Relaxed structures: Fm-3m Al(110) on P42/mnm RuO2(100)

4 cells of Al(110) on 3 of RuO2(100), with [1-10] along [01-1]; the film is strained by −2.7% and −4.2% in the plane and +3.9% along its normal. The learned potential PET-MAD placed the film on the substrate, for up to three pairs of terminations. DFT then relaxed up to 6 Å on each side of the interface, with the rest of the substrate held and the rest of the film rigid, and the same atoms of each slab alone.

The interface (Al36O36Ru18), relaxed in r2SCAN+rVV10:
90
Lattice="3.1103 4.4686 0 -6.2205 4.4686 0 0 0 40.32" pbc="T T F"
O -0.001 1.589 7.248
O -3.111 6.058 7.248
O -0.001 6.058 7.248
Ru -1.556 2.157 8.176
Ru -4.666 6.625 8.176
Ru -1.556 6.625 8.176
O -3.109 3.132 9.021
O 0.001 3.132 9.021
O -3.109 7.601 9.021
O -4.665 5.34 9.549
O -1.555 5.34 9.549
O 1.555 5.34 9.549
Ru 0 0.006 10.417
Ru -3.11 4.475 10.417
Ru 0 4.475 10.417
O -4.665 3.604 11.286
O -1.554 3.604 11.286
O 1.556 3.604 11.286
O 0.001 1.369 11.797
O -3.11 5.838 11.797
O 0.001 5.838 11.797
Ru -1.555 2.234 12.66
Ru 1.555 2.234 12.66
Ru -1.555 6.703 12.66
O -3.11 3.104 13.53
O 0 3.104 13.53
O -3.11 7.572 13.53
O -4.665 5.338 14.025
O -1.555 5.338 14.025
O 1.555 5.338 14.025
Ru 0.003 0.003 14.907
Ru -3.119 4.457 14.888
Ru 0.01 4.47 14.88
O -4.662 3.606 15.79
O -1.573 3.617 15.753
O 1.568 3.628 15.784
O 0.005 5.855 16.2
O 0.05 1.4 16.284
O -3.172 5.828 16.285
Ru -1.456 2.311 17.099
Ru 1.558 2.304 17.131
Ru -1.663 6.711 17.107
O -3.138 2.987 18.088
O 0.099 3.386 18.187
O -3.149 7.585 18.337
Ru -0.001 5.442 18.466
O -1.93 5.335 18.864
O -1.177 1.289 18.966
O -4.725 5.619 19.035
Al 0.256 2.517 19.721
Ru -3.121 4.01 19.827
Al -3.108 6.415 19.75
Ru -0.02 0.024 20.035
Al -2.171 1.568 20.629
O -1.225 3.188 20.618
O -1.841 7.437 20.625
O 1.719 2.958 20.791
Al -4.379 4.081 21.913
Al -1.699 4.323 21.98
Al -0.375 0.812 22.503
Al 1.673 2.684 22.636
Al -0.109 6.345 23.051
Al -2.275 7.386 24.225
Al -0.616 2.739 24.29
Al -3.624 5.031 24.32
Al 1.146 4.73 24.548
Al -2.891 2.732 25.789
Al -1.328 4.98 25.778
Al 0.288 0.495 25.877
Al 1.821 2.649 25.918
Al -0.517 2.717 27.313
Al -3.627 4.952 27.313
Al 1.038 4.952 27.313
Al -2.072 7.186 27.313
Al 0.26 0.483 28.786
Al -2.851 2.718 28.786
Al 1.815 2.718 28.786
Al -1.296 4.952 28.786
Al -0.516 2.715 30.23
Al -3.626 4.95 30.23
Al 1.039 4.95 30.23
Al -2.071 7.184 30.23
Al 0.26 0.478 31.715
Al -2.85 2.712 31.715
Al 1.816 2.712 31.715
Al -1.295 4.947 31.715
Al -0.518 2.712 33.137
Al -3.628 4.947 33.137
Al 1.037 4.947 33.137
Al -2.073 7.181 33.137

The strained slab of Fm-3m Al(110) alone (Al36), relaxed in r2SCAN+rVV10:
36
Lattice="3.1103 4.4686 0 -6.2205 4.4686 0 0 0 25.6" pbc="T T F"
Al -0.351 3.398 7.092
Al -3.461 5.632 7.092
Al 1.204 5.632 7.092
Al -1.905 7.866 7.092
Al 0.427 1.164 8.453
Al -2.683 3.398 8.453
Al 1.982 3.398 8.453
Al -1.128 5.632 8.454
Al -0.35 3.398 9.917
Al -3.46 5.633 9.917
Al 1.205 5.632 9.917
Al -1.905 7.867 9.917
Al 0.428 1.164 11.345
Al -2.683 3.398 11.345
Al 1.983 3.398 11.345
Al -1.127 5.633 11.345
Al -0.35 3.399 12.8
Al -3.46 5.633 12.8
Al 1.205 5.633 12.8
Al -1.905 7.867 12.8
Al 0.427 1.165 14.274
Al -2.683 3.399 14.274
Al 1.982 3.399 14.274
Al -1.128 5.633 14.274
Al -0.349 3.397 15.717
Al -3.459 5.631 15.717
Al 1.206 5.631 15.717
Al -1.904 7.865 15.717
Al 0.428 1.159 17.202
Al -2.682 3.394 17.202
Al 1.983 3.394 17.202
Al -1.127 5.628 17.202
Al -0.35 3.394 18.624
Al -3.461 5.628 18.624
Al 1.205 5.628 18.624
Al -1.906 7.862 18.624
